Relaxed crystal structures

InGa2AlO6 (C2/c), relaxed in HSEsol:
{"group": "C2/c", "cell": {"a": 9.359, "b": 8.917, "c": 5.212, "beta": 98.11}, "sites": [["In", "4e", 0, 0.0941, 0.25], ["Ga", "8f", 0.1839, 0.4078, 0.2955], ["Al", "4e", 0, 0.723, 0.25], ["O", "8f", 0.1053, 0.2634, 0.0775], ["O", "8f", 0.1161, 0.1014, 0.6386], ["O", "8f", 0.1315, 0.4135, 0.6265]]}

InGa2AlO6 (Pna21), relaxed in HSEsol:
{"group": "Pna2_1", "cell": {"a": 5.02, "b": 8.76, "c": 9.467}, "sites": [["Ga", "4a", 0.1771, 0.0241, 0], ["Ga", "4a", 0.1778, 0.3457, 0.1998], ["Al", "4a", 0.1901, 0.6673, 0.0029], ["In", "4a", 0.1947, 0.3577, 0.784], ["O", "4a", 0.0223, 0.1647, 0.14], ["O", "4a", 0.0036, 0.4909, 0.6202], ["O", "4a", 0.0205, 0.8168, 0.1126], ["O", "4a", 0.1421, 0.0195, 0.4094], ["O", "4a", 0.1773, 0.6578, 0.3736], ["O", "4a", 0.1378, 0.335, 0.3962]]}
